Relaxed point defects in GaTi3O12Tl9 (P21)

Each is one defect in a periodic cell, named by the atoms that it adds and removes. Nearby atoms may have rearranged, and its site needn't be the most stable one. Unless it was free, the lattice is the bulk crystal's, which may come from another functional.

One O vacancy (Ga4O47Ti12Tl36, charge +2), loosely relaxed in r2SCAN:
99
Lattice="7.6966 -10.1423 -0.0284 7.6966 10.1423 -0.0284 -0.092 0 12.8055" pbc="T T T"
Tl 0.821 0.305 0.229
Tl 8.517 0.036 0.38
O 4.808 -6.186 0.836
O 8.512 -6.331 0.93
O 4.857 3.943 0.87
O 12.441 -3.261 1.03
O 8.407 3.789 0.965
O 8.568 6.847 0.982
O 4.789 -3.267 1.119
O 8.536 -3.28 1.088
Tl 2.872 2.511 1.438
Tl 10.49 2.454 1.363
Tl 6.57 2.212 1.485
Tl 6.569 -7.764 1.607
Tl 10.519 -1.995 1.926
Tl 2.838 -1.934 1.864
Tl 6.678 -1.989 2.048
Ti 4.753 5.315 2.039
Ga 8.66 -4.858 2.092
Ti 4.716 -4.844 2.05
Ga 8.621 5.287 2.053
Tl 6.727 8.082 2.054
O 6.635 -4.798 2.526
O 10.576 -4.814 2.499
O 10.537 5.352 2.483
O 6.631 5.53 2.556
O 4.738 -5.297 4.014
O 8.62 -5.194 3.995
O 4.765 4.802 3.994
O 8.592 4.903 3.956
Ti 6.681 -5.302 4.475
Ti 10.548 -5.286 4.485
Ti 6.682 4.856 4.483
Ti 10.515 4.855 4.467
Tl 8.668 -8.545 4.581
Tl 4.754 1.648 4.647
Tl 8.593 1.633 4.607
Tl 12.374 1.627 4.57
Tl 12.484 -2.33 5.041
Tl 4.763 -2.343 5.141
Tl 8.595 7.779 5.06
O 6.719 -6.992 5.159
Tl 8.603 -2.356 5.154
O 10.475 3.207 5.228
O 2.812 3.206 5.27
O 6.717 3.197 5.251
O 6.662 -3.994 5.715
O 10.598 -3.933 5.675
O 6.662 6.181 5.697
O 10.52 6.2 5.668
O 1.098 1.093 7.025
O 12.292 1.168 7
O 4.733 1.115 7.139
O 8.616 1.116 7.111
O 12.56 -1.823 7.417
Tl 6.696 -7.378 7.545
O 4.77 -1.869 7.542
O 8.515 8.269 7.459
O 8.617 -1.875 7.579
Tl 6.682 2.748 7.65
Tl 10.511 2.794 7.615
Tl 2.837 2.761 7.653
Tl 2.851 -3.449 8.129
Tl 10.592 -3.413 8.114
Tl 6.68 6.641 8.119
Tl 6.692 -3.428 8.169
Ti 0.926 -0.245 8.218
Ti 12.446 -0.197 8.167
Ti 4.752 -0.231 8.319
Ti 8.626 -0.209 8.319
O 14.391 0.205 8.495
O 2.795 -0.254 8.81
O 6.682 -0.161 8.829
O 10.591 -0.215 8.767
O 0.777 -0.164 10.33
O 12.587 -0.055 10.262
O 4.686 0.206 10.326
O 8.717 0.307 10.275
Ga 14.378 0.539 10.345
Ga 6.651 0.173 10.718
Ti 10.64 0.163 10.726
Tl 8.648 2.951 10.71
Tl 8.729 -6.773 10.838
Ti 2.811 0.084 10.756
Tl 4.714 2.963 10.876
Tl 12.389 3.319 10.961
Tl 8.704 -2.795 11.26
Tl 12.332 -2.711 11.41
Tl 4.827 -2.648 11.429
Tl 8.969 7.149 11.36
O 6.814 -8.228 11.54
O 10.677 1.735 11.629
O 2.567 1.645 11.664
O 6.718 1.774 11.672
O 6.845 -1.3 11.838
O 10.495 -1.19 11.921
O 2.795 -1.203 12.017
Tl 6.8 5.008 12.323
Tl 6.815 -4.902 12.493

One O vacancy (Ga4O47Ti12Tl36, charge +1, atomic moments summing to 0.4 μB), loosely relaxed in r2SCAN:
99
Lattice="7.6966 -10.1423 -0.0284 7.6966 10.1423 -0.0284 -0.092 0 12.8055" pbc="T T T"
Tl 0.645 0.056 0.277
Tl 8.515 0.04 0.369
O 4.842 -6.198 0.842
O 8.49 -6.328 0.924
O 4.851 3.915 0.861
O 12.438 -3.304 1.04
O 8.41 3.757 0.988
O 8.582 6.826 1.036
O 4.788 -3.285 1.129
O 8.536 -3.291 1.089
Tl 2.783 2.383 1.363
Tl 10.516 2.433 1.35
Tl 6.611 -7.822 1.507
Tl 6.541 2.191 1.474
Tl 2.832 -1.951 1.872
Tl 10.53 -2.003 1.906
Tl 6.682 -1.996 2.026
Ti 4.737 5.273 2.038
Ti 4.734 -4.863 2.059
Ga 8.651 -4.87 2.095
Ga 8.631 5.255 2.076
Tl 6.698 8.041 2.058
O 6.639 -4.802 2.542
O 10.568 -4.816 2.509
O 10.55 5.294 2.493
O 6.626 5.475 2.559
O 4.743 -5.285 4.044
O 8.622 -5.198 4.008
O 4.759 4.787 4.007
O 8.597 4.912 3.983
Ti 6.684 -5.291 4.488
Ti 10.549 -5.29 4.487
Ti 6.677 4.859 4.489
Ti 10.522 4.853 4.48
Tl 8.631 -8.513 4.569
Tl 8.595 1.633 4.602
Tl 12.419 1.641 4.565
Tl 4.749 1.653 4.625
Tl 8.607 -2.356 5.133
Tl 4.767 -2.345 5.128
Tl 12.47 -2.317 5.058
Tl 8.609 7.795 5.075
O 6.713 -6.971 5.188
O 6.719 3.193 5.244
O 10.49 3.199 5.233
O 2.804 3.203 5.278
O 6.672 -3.969 5.717
O 10.595 -3.936 5.676
O 6.657 6.19 5.698
O 10.526 6.197 5.684
O 1.044 1.155 7.045
O 12.342 1.179 7.015
O 4.76 1.118 7.109
O 8.617 1.12 7.085
O 12.552 -1.825 7.447
O 4.793 -1.874 7.525
O 8.528 8.289 7.484
Tl 6.698 -7.39 7.602
O 8.612 -1.878 7.553
Tl 6.687 2.739 7.641
Tl 10.513 2.792 7.622
Tl 2.864 2.777 7.663
Tl 10.59 -3.403 8.133
Tl 6.686 6.669 8.126
Tl 2.84 -3.401 8.173
Tl 6.699 -3.429 8.179
Ti 0.941 -0.197 8.235
Ti 12.451 -0.183 8.192
Ti 4.772 -0.229 8.297
Ti 8.621 -0.211 8.293
O 14.388 0.109 8.574
O 10.57 -0.218 8.734
O 2.842 -0.244 8.765
O 6.694 -0.162 8.808
O 12.512 0.069 10.239
O 8.698 0.313 10.243
O 0.899 0.093 10.251
O 4.719 0.2 10.298
Ga 14.383 0.43 10.458
Ti 2.839 0.15 10.745
Ga 6.658 0.167 10.707
Ti 10.599 0.187 10.706
Tl 8.63 2.986 10.714
Tl 8.697 -6.905 10.809
Tl 4.748 3.023 10.883
Tl 12.396 3.266 10.913
Tl 8.746 -2.818 11.268
Tl 8.721 7.318 11.323
Tl 4.792 -2.653 11.421
Tl 12.514 -2.565 11.45
O 6.756 -8.241 11.574
O 10.615 1.758 11.628
O 2.714 1.726 11.653
O 6.737 1.759 11.684
O 6.861 -1.31 11.825
O 10.506 -1.168 11.901
O 2.745 -1.184 11.961
Tl 6.812 5.031 12.373
Tl 6.819 -4.916 12.45

One Ga vacancy (Ga3O48Ti12Tl36, charge -3), relaxed in r2SCAN:
99
Lattice="7.6966 -10.1423 -0.0284 7.6966 10.1423 -0.0284 -0.092 0 12.8055" pbc="T T T"
Tl 0.852 0.052 0.426
O 12.333 3.797 0.87
O 4.937 4.1 0.948
O 8.632 -6.544 0.969
O 4.843 -3.453 1.072
O 8.555 -3.469 1.083
O 12.379 -3.129 1.144
O 8.436 3.988 1.05
Tl 10.299 2.32 1.233
O 8.674 7.103 1.237
Tl 3.037 2.382 1.319
Tl 6.596 -7.866 1.444
Tl 10.345 -1.78 1.641
Tl 6.678 2.351 1.615
Tl 6.752 -1.948 1.776
Tl 3.074 -1.909 1.855
Ti 4.711 -4.98 2.058
Ga 8.672 -5.042 2.062
Ti 4.751 5.434 2.112
Ga 8.629 5.465 2.134
Tl 6.645 8.242 2.077
O 6.634 -5.035 2.509
O 10.574 -4.872 2.548
O 10.568 5.421 2.583
O 6.636 5.686 2.662
O 8.612 -5.33 3.995
O 8.606 5.007 4.04
O 4.75 -5.414 4.062
O 4.772 4.881 4.082
Tl 8.624 -8.483 4.544
Ti 6.685 -5.366 4.47
Ti 10.545 -5.312 4.484
Ti 6.692 4.909 4.537
Ti 10.533 4.87 4.502
Tl 8.627 1.6 4.639
Tl 12.415 1.682 4.57
Tl 4.751 1.628 4.663
Tl 12.441 -2.352 5.105
Tl 4.791 -2.318 5.143
Tl 8.611 -2.345 5.118
Tl 8.619 7.788 5.133
O 6.74 3.207 5.222
O 10.447 3.202 5.248
O 6.716 -7.011 5.267
O 2.845 3.173 5.266
O 6.679 -3.989 5.644
O 10.518 -3.947 5.666
O 10.602 6.224 5.684
O 6.669 6.192 5.795
O 0.864 1.035 7.022
O 12.463 1.063 7.058
O 4.577 1.214 7.133
O 8.844 1.151 7.098
O 4.775 -1.904 7.535
O 12.534 -1.933 7.458
O 8.527 8.186 7.504
O 8.624 -1.93 7.554
Tl 6.708 2.669 7.621
Tl 10.639 2.753 7.644
Tl 6.7 -7.5 7.696
Tl 2.705 2.742 7.692
Tl 6.707 -3.43 8.124
Tl 2.841 -3.384 8.226
Tl 10.576 -3.412 8.163
Ti 0.908 -0.268 8.273
Ti 12.464 -0.283 8.262
Ti 4.819 -0.193 8.273
Ti 8.565 -0.209 8.275
O 6.699 -0.095 8.328
Tl 6.693 6.703 8.254
O 2.773 -0.358 8.71
O 10.61 -0.406 8.772
O 14.382 -0.275 8.768
O 8.715 0.369 10.134
O 4.679 0.252 10.152
O 12.476 0.302 10.218
O 0.939 0.428 10.164
Tl 4.863 2.781 10.538
Tl 8.613 2.937 10.488
Ti 2.814 0.229 10.676
Ti 10.601 0.202 10.697
Ga 14.395 0.218 10.654
Tl 4.808 -2.366 11.019
Tl 12.486 3.168 10.984
Tl 8.605 -6.898 11.062
Tl 8.84 -2.836 11.197
Tl 12.583 -2.665 11.464
Tl 8.727 7.194 11.514
O 10.528 1.811 11.604
O 6.745 -8.36 11.733
O 2.84 1.79 11.656
O 6.904 8.887 11.827
O 2.716 -1.077 11.917
O 10.507 -1.126 11.906
O 6.697 2.4 11.935
O 6.795 -1.911 12.086
Tl 6.719 4.811 12.267
Tl 6.648 -4.587 12.446
Tl 7.774 0.228 12.429

One Ga vacancy (Ga3O48Ti12Tl36, charge -2, atomic moments summing to 0.8 μB), relaxed in r2SCAN:
99
Lattice="7.6966 -10.1423 -0.0284 7.6966 10.1423 -0.0284 -0.092 0 12.8055" pbc="T T T"
Tl 0.852 0.083 0.422
O 4.732 -6.231 0.917
O 8.529 -6.407 1.008
O 4.978 4.028 0.988
O 8.469 3.96 1.018
O 8.624 -3.371 1.09
O 4.823 -3.326 1.107
O 12.402 -3.183 1.137
Tl 10.402 2.359 1.24
O 8.662 7.057 1.212
Tl 2.944 2.459 1.339
Tl 6.756 2.179 1.397
Tl 6.575 -7.86 1.458
Tl 6.806 -1.772 1.517
Tl 10.432 -1.735 1.702
Tl 2.991 -1.907 1.99
Ti 4.756 -4.871 2.09
Ga 8.676 -4.92 2.131
Ti 4.779 5.388 2.127
Ga 8.657 5.423 2.132
Tl 6.663 8.204 2.085
O 6.656 -4.856 2.573
O 10.596 -4.86 2.575
O 10.589 5.472 2.601
O 6.66 5.663 2.674
O 8.633 -5.302 4.038
O 8.627 4.916 4.021
O 4.764 -5.393 4.064
O 4.801 4.812 4.085
Tl 8.638 -8.511 4.54
Ti 6.695 -5.354 4.506
Ti 10.57 -5.329 4.508
Ti 6.718 4.884 4.544
Ti 10.553 4.863 4.511
Tl 8.628 1.649 4.575
Tl 4.815 1.667 4.586
Tl 12.412 1.651 4.564
Tl 8.595 -2.398 5.118
Tl 12.454 -2.353 5.134
O 6.722 -7.04 5.243
Tl 4.843 -2.345 5.177
Tl 8.626 7.797 5.157
O 2.848 3.139 5.279
O 6.761 3.191 5.264
O 10.496 3.188 5.264
O 6.683 -4.034 5.722
O 10.572 -3.972 5.684
O 10.585 6.212 5.692
O 6.702 6.182 5.781
O 0.945 1.023 7.056
O 12.401 1.036 7.074
O 4.734 1.097 7.08
O 8.715 1.08 7.059
O 8.623 -1.939 7.526
O 12.558 -1.943 7.499
O 8.529 8.19 7.533
Tl 6.694 -7.519 7.647
O 4.801 -1.933 7.56
Tl 2.815 2.67 7.643
Tl 10.579 2.714 7.625
Tl 6.715 2.651 7.664
Tl 2.858 -3.391 8.233
Tl 10.56 -3.398 8.202
Tl 6.7 6.666 8.25
Tl 6.723 -3.366 8.275
Ti 0.933 -0.277 8.306
Ti 12.445 -0.294 8.292
Ti 4.836 -0.227 8.3
Ti 8.6 -0.236 8.281
O 6.72 -0.259 8.654
O 10.577 -0.479 8.82
O 2.825 -0.425 8.779
O 14.387 -0.229 8.778
O 4.655 0.546 10.111
O 8.776 0.605 10.081
O 12.445 0.333 10.227
O 0.968 0.444 10.182
Tl 4.639 3.142 10.65
Tl 8.754 3.122 10.577
Ti 10.561 0.247 10.75
Ga 14.372 0.232 10.655
Ti 2.849 0.257 10.699
Tl 8.609 -7.04 10.783
Tl 12.498 3.128 10.86
Tl 6.735 0.179 11.279
Tl 8.944 -2.955 11.385
Tl 4.519 -2.945 11.42
Tl 12.551 -2.629 11.469
Tl 8.69 7.263 11.486
O 6.757 -8.338 11.711
O 2.786 1.833 11.697
O 10.593 1.861 11.669
O 6.692 2.453 11.783
O 6.882 8.92 11.839
O 6.725 -2.022 11.861
O 2.825 -1.066 11.908
O 10.421 -1.065 11.956
Tl 6.748 4.904 12.329
Tl 6.832 -4.937 12.464

One Ti vacancy (Ga4O48Ti11Tl36, charge -4), relaxed in r2SCAN:
99
Lattice="7.6966 -10.1423 -0.0284 7.6966 10.1423 -0.0284 -0.092 0 12.8055" pbc="T T T"
Tl 8.368 0.088 0.398
O 4.973 -6.332 0.914
O 4.859 4.13 0.876
O 8.391 -6.222 0.998
O 4.8 -3.467 1.011
O 8.361 3.696 0.991
O 8.53 6.733 1.007
O 8.558 -3.156 1.128
O 12.528 -3.145 1.103
Tl 6.793 -8.183 1.254
Tl 6.412 2.273 1.442
Tl 10.516 2.394 1.363
Tl 2.787 2.691 1.498
Tl 6.902 8.479 1.552
Tl 2.837 -2.075 1.805
Tl 6.53 -2.035 1.937
Tl 10.551 -1.872 1.906
Ti 4.762 -4.955 2.039
Ga 8.595 -4.755 2.102
Ga 8.584 5.208 2.066
Ti 4.773 5.443 2.085
O 10.555 -4.637 2.544
O 10.555 5.141 2.462
O 6.618 -4.587 2.641
O 6.639 5.419 2.616
O 4.753 -5.398 4.045
O 8.604 -5.222 3.997
O 8.612 4.875 3.994
O 4.741 4.883 4.067
Ti 6.676 -5.277 4.508
Ti 10.527 -5.262 4.482
Tl 8.592 1.675 4.539
Ti 10.532 4.815 4.457
Ti 6.677 4.862 4.505
Tl 8.61 -8.505 4.649
Tl 12.476 1.684 4.574
Tl 4.717 1.647 4.662
Tl 8.579 -2.352 5.087
Tl 12.508 -2.344 5.07
O 6.733 -6.967 5.232
Tl 4.77 -2.314 5.18
O 6.693 3.173 5.216
O 10.49 3.17 5.25
Tl 8.583 7.822 5.165
O 2.801 3.238 5.311
O 10.563 6.186 5.627
O 6.658 -3.971 5.733
O 10.524 -3.899 5.657
O 6.692 6.176 5.73
O 8.738 1.066 6.973
O 8.421 -8.948 7.143
O 12.391 1.092 7.075
O 4.896 1.227 7.122
O 8.676 -1.93 7.441
O 12.43 -1.908 7.427
O 4.833 -1.908 7.562
Tl 10.53 2.723 7.632
O 8.522 8.238 7.603
Tl 6.619 -7.392 7.679
Tl 2.825 2.673 7.716
Tl 6.755 2.709 7.664
Tl 10.557 -3.436 8.147
Tl 2.83 -3.352 8.189
Ti 8.659 -0.253 8.206
Tl 6.71 -3.349 8.262
Ti 12.448 -0.272 8.264
O 2.827 -0.178 8.323
Ti 4.695 -0.19 8.289
Tl 6.679 6.796 8.273
Ti 0.954 -0.177 8.37
O 6.812 -0.268 8.665
O 10.546 -0.39 8.799
O 14.28 -0.317 8.779
O 4.837 0.234 10.127
O 8.685 0.463 10.125
O 12.389 0.303 10.248
O 0.859 0.381 10.209
Tl 8.734 -7.213 10.64
Ga 6.701 0.162 10.581
Ti 10.529 0.216 10.739
Ga 14.351 0.176 10.697
Tl 4.596 2.709 10.755
Tl 8.578 3.016 10.78
Tl 12.401 3.053 10.79
Tl 4.658 -2.442 11.235
Tl 8.772 7.355 11.315
Tl 8.718 -2.895 11.402
Tl 12.425 -2.644 11.394
O 6.62 -8.29 11.617
O 6.784 1.68 11.741
O 10.491 1.779 11.724
O 6.949 -1.275 11.758
O 6.69 8.815 11.838
O 10.394 -1.109 11.94
O 2.782 2.186 12.025
Tl 6.728 -5.144 12.304
O 2.831 -1.606 12.315
Tl 6.734 5.078 12.297
Tl 1.562 0.273 12.655

One Ti vacancy (Ga4O48Ti11Tl36, charge -3, atomic moments summing to 0.8 μB), loosely relaxed in r2SCAN:
99
Lattice="7.6966 -10.1423 -0.0284 7.6966 10.1423 -0.0284 -0.092 0 12.8055" pbc="T T T"
Tl 8.39 0.065 0.379
O 4.808 4.035 0.95
O 5.007 -6.322 0.957
O 8.379 -6.202 1.023
O 4.781 -3.433 1.037
O 8.342 3.689 0.987
O 8.542 6.75 1.035
O 12.525 -3.203 1.08
Tl 6.786 -8.174 1.201
O 8.57 -3.143 1.155
Tl 10.514 2.398 1.356
Tl 6.433 2.22 1.489
Tl 2.709 2.639 1.531
Tl 6.877 8.431 1.621
Tl 2.817 -2.043 1.822
Tl 10.585 -1.875 1.902
Tl 6.544 -2.016 1.983
Ti 4.756 -4.931 2.065
Ga 8.592 -4.738 2.136
Ga 8.575 5.2 2.057
Ti 4.757 5.403 2.105
O 10.55 5.15 2.461
O 10.548 -4.659 2.57
O 6.628 5.416 2.61
O 6.613 -4.545 2.664
O 8.595 -5.224 4.025
O 8.605 4.861 3.982
O 4.743 -5.364 4.055
O 4.741 4.853 4.077
Ti 6.667 -5.254 4.531
Ti 10.524 -5.283 4.502
Ti 10.519 4.816 4.46
Ti 6.679 4.859 4.505
Tl 8.57 -8.494 4.61
Tl 8.592 1.665 4.558
Tl 12.468 1.681 4.568
Tl 4.737 1.643 4.682
Tl 12.502 -2.353 5.044
Tl 8.599 -2.351 5.097
Tl 8.582 7.82 5.132
O 6.698 -6.954 5.233
Tl 4.754 -2.316 5.202
O 6.708 3.177 5.237
O 2.791 3.208 5.312
O 10.492 3.17 5.255
O 10.538 6.185 5.63
O 10.532 -3.92 5.672
O 6.696 6.186 5.709
O 6.651 -3.958 5.763
O 8.716 1.073 7.009
O 8.348 -8.974 7.071
O 12.426 1.096 7.078
O 4.949 1.228 7.133
O 8.709 -1.932 7.446
O 12.417 -1.894 7.384
Tl 6.602 -7.356 7.645
O 4.763 -1.901 7.59
Tl 10.54 2.719 7.637
O 8.591 8.248 7.556
Tl 2.816 2.647 7.72
Tl 6.775 2.74 7.661
Tl 10.586 -3.438 8.144
Tl 2.817 -3.408 8.18
Ti 8.665 -0.261 8.223
Ti 12.461 -0.278 8.248
Tl 6.694 6.842 8.248
Tl 6.714 -3.294 8.285
Ti 0.941 -0.165 8.302
Ti 4.681 -0.177 8.294
O 2.816 -0.062 8.307
O 6.815 -0.342 8.695
O 10.565 -0.383 8.8
O 14.297 -0.412 8.784
O 4.83 0.235 10.142
O 0.842 0.512 10.131
O 8.701 0.466 10.136
O 12.421 0.339 10.229
Tl 8.665 -7.081 10.6
Ga 6.708 0.135 10.585
Ti 10.553 0.23 10.728
Ga 14.352 0.234 10.66
Tl 4.592 2.64 10.755
Tl 8.59 3.005 10.776
Tl 12.389 3.116 10.781
Tl 4.709 -2.501 11.273
Tl 8.78 -2.922 11.427
Tl 12.525 -2.563 11.409
Tl 8.69 7.194 11.392
O 6.645 -8.219 11.578
O 6.763 1.667 11.73
O 10.522 1.793 11.715
O 6.959 -1.311 11.75
O 10.446 -1.106 11.92
O 6.851 8.943 11.885
O 2.684 2.184 12.017
O 2.781 -1.648 12.275
Tl 1.673 0.226 12.31
Tl 6.615 4.937 12.303
Tl 6.713 -5.09 12.362

One Tl vacancy (Ga4O48Ti12Tl35, charge -1), loosely relaxed in r2SCAN:
99
Lattice="7.6966 -10.1423 -0.0284 7.6966 10.1423 -0.0284 -0.092 0 12.8055" pbc="T T T"
Tl 8.45 0.055 0.407
O 4.779 3.927 0.838
O 8.459 -6.336 0.943
O 4.959 -6.232 0.889
O 8.48 3.784 0.921
O 8.562 6.827 1.036
O 4.737 -3.303 1.08
O 8.579 -3.283 1.051
O 12.53 -3.295 1.05
Tl 6.729 -8.152 1.242
Tl 2.75 2.327 1.287
Tl 10.565 2.446 1.322
Tl 6.566 2.311 1.475
Tl 6.776 8.45 1.566
Tl 2.773 -1.82 1.697
Tl 10.581 -1.998 1.851
Ti 4.761 -4.869 2.043
Tl 6.663 -2.064 2.011
Ti 4.758 5.283 2.022
Ga 8.65 -4.863 2.069
Ga 8.647 5.264 2.068
O 10.57 -4.755 2.511
O 10.575 5.225 2.483
O 6.647 5.279 2.526
O 6.647 -4.617 2.584
O 4.773 -5.346 4.025
O 8.618 -5.271 3.97
O 4.755 4.814 4.021
O 8.622 4.918 3.987
Ti 6.695 -5.268 4.484
Ti 10.545 -5.279 4.466
Ti 6.686 4.834 4.466
Ti 10.548 4.832 4.463
Tl 8.612 -8.468 4.592
Tl 8.618 1.647 4.567
Tl 4.72 1.667 4.614
Tl 12.483 1.688 4.564
Tl 4.744 -2.323 5.121
Tl 8.614 -2.323 5.115
Tl 12.504 -2.317 5.072
Tl 8.599 7.783 5.066
O 6.727 -6.942 5.244
O 6.721 3.167 5.222
O 10.508 3.182 5.24
O 2.812 3.216 5.289
O 10.55 -3.917 5.641
O 10.575 6.193 5.644
O 6.687 -3.942 5.697
O 6.672 6.179 5.67
O 0.925 1.122 7.149
O 4.703 1.121 7.117
O 8.63 1.11 7.051
O 12.471 1.119 7.094
O 4.774 -1.871 7.521
O 8.573 -1.882 7.519
O 12.523 -1.875 7.493
O 8.564 8.271 7.517
Tl 6.687 -7.403 7.647
Tl 6.679 2.714 7.634
Tl 10.542 2.73 7.623
Tl 2.836 2.759 7.672
Tl 10.56 -3.399 8.129
Tl 2.83 -3.4 8.163
Tl 6.68 -3.405 8.179
Tl 6.705 6.714 8.154
Ti 0.906 -0.225 8.344
Ti 4.733 -0.228 8.312
Ti 8.615 -0.213 8.27
Ti 12.48 -0.233 8.287
O 10.544 -0.28 8.74
O 2.828 -0.294 8.838
O 6.677 -0.173 8.77
O 14.39 -0.194 8.827
O 8.656 0.388 10.181
O 12.421 0.243 10.255
O 0.959 0.318 10.304
O 4.73 0.258 10.278
Tl 8.626 -7.159 10.692
Ga 6.656 0.208 10.677
Ti 10.544 0.214 10.72
Ti 2.847 0.207 10.828
Ga 14.38 0.189 10.773
Tl 8.61 3.055 10.768
Tl 12.41 3.095 10.777
Tl 4.774 3.121 10.913
Tl 8.705 -2.852 11.323
Tl 12.417 -2.662 11.349
Tl 8.679 7.509 11.294
Tl 4.804 -2.657 11.418
O 6.661 -8.277 11.622
O 2.858 1.818 11.701
O 6.74 1.785 11.694
O 10.516 1.789 11.666
O 6.865 -1.272 11.797
O 10.414 -1.118 11.918
O 6.705 8.824 11.882
O 2.83 -1.123 12.026
Tl 6.797 -5.115 12.38
Tl 6.865 5.206 12.404

One interstitial O atom (Ga4O49Ti12Tl36, charge -2), loosely relaxed in r2SCAN:
101
Lattice="7.6966 -10.1423 -0.0284 7.6966 10.1423 -0.0284 -0.092 0 12.8055" pbc="T T T"
Tl 0.693 -0.104 0.434
Tl 8.473 0.059 0.391
O 4.796 3.921 0.692
O 4.952 -6.272 0.865
O 8.559 -6.326 0.926
O 8.468 -3.32 0.934
O 8.513 3.652 0.887
O 4.797 -3.362 1.062
O 12.538 -3.434 1.059
O 8.538 6.74 1.103
Tl 2.826 2.242 1.365
Tl 10.573 2.358 1.36
Tl 6.734 -7.853 1.542
Tl 6.48 2.266 1.475
Tl 10.643 -2.031 1.833
Tl 2.825 -2.075 1.875
Tl 6.691 -2.042 1.945
Ti 4.798 -4.916 2.036
Ga 8.646 5.116 2.028
Ga 8.716 -4.843 2.054
Ti 4.624 5.096 2.14
Tl 6.628 7.95 2.064
O 10.606 5.202 2.45
O 10.498 -4.319 2.543
O 6.607 5.083 2.489
O 6.697 -4.715 2.562
O 3.754 3.596 3.136
O 8.675 -5.453 3.929
O 8.642 4.901 3.946
O 4.805 -5.356 4.011
O 4.852 5.516 4.167
Ti 10.604 -5.316 4.446
Ti 10.564 4.838 4.445
Ti 6.757 -5.328 4.466
Ti 6.69 4.99 4.49
Tl 8.782 -8.319 4.643
Tl 12.466 1.641 4.585
Tl 4.644 1.759 4.581
Tl 8.523 1.78 4.585
Tl 4.83 -2.342 5.02
Tl 8.641 -2.274 5.026
Tl 12.382 -2.27 4.99
Tl 8.685 7.905 5.078
O 6.566 3.341 5.239
O 6.724 -6.983 5.26
O 10.515 3.211 5.259
O 6.785 -3.982 5.648
O 10.436 -3.793 5.561
O 2.86 3.411 5.631
O 10.604 6.212 5.605
O 6.945 6.327 5.7
O 12.469 1.126 7.043
O 8.578 1.176 7.049
O 0.939 1.136 7.129
O 4.743 1.22 7.259
O 4.82 -1.837 7.378
O 12.444 -1.894 7.498
O 8.619 -1.833 7.46
O 8.595 8.258 7.491
Tl 6.698 -7.422 7.654
Tl 10.54 2.737 7.655
Tl 6.65 2.806 7.655
Tl 2.839 2.78 7.875
Tl 10.534 -3.515 7.968
Tl 2.892 -3.377 8.096
Tl 6.724 -3.359 8.106
Tl 6.703 6.733 8.106
Ti 8.613 -0.182 8.237
Ti 12.45 -0.237 8.231
Ti 0.918 -0.232 8.293
Ti 4.771 -0.242 8.281
O 2.85 -0.344 8.746
O 10.535 -0.151 8.688
O 14.378 -0.201 8.715
O 6.698 -0.223 8.756
O 0.955 0.249 10.224
O 12.429 0.212 10.214
O 8.654 0.346 10.18
O 4.746 0.073 10.265
Ga 14.351 0.105 10.635
Ti 2.853 0.122 10.719
Ga 6.67 0.161 10.665
Ti 10.54 0.234 10.686
Tl 8.606 -7.152 10.802
Tl 12.532 3.034 10.917
Tl 4.752 3.1 10.9
Tl 8.572 3.12 10.908
Tl 8.748 -2.796 11.206
Tl 8.723 7.197 11.29
Tl 4.781 -2.651 11.388
Tl 12.393 -2.689 11.369
O 2.865 1.74 11.525
O 6.756 -8.494 11.734
O 6.698 1.74 11.663
O 10.535 1.772 11.675
O 6.81 8.722 11.722
O 6.873 -1.316 11.79
O 10.426 -1.12 11.861
O 2.732 -1.17 11.982
Tl 6.897 -4.967 12.376
Tl 6.606 5.183 12.479
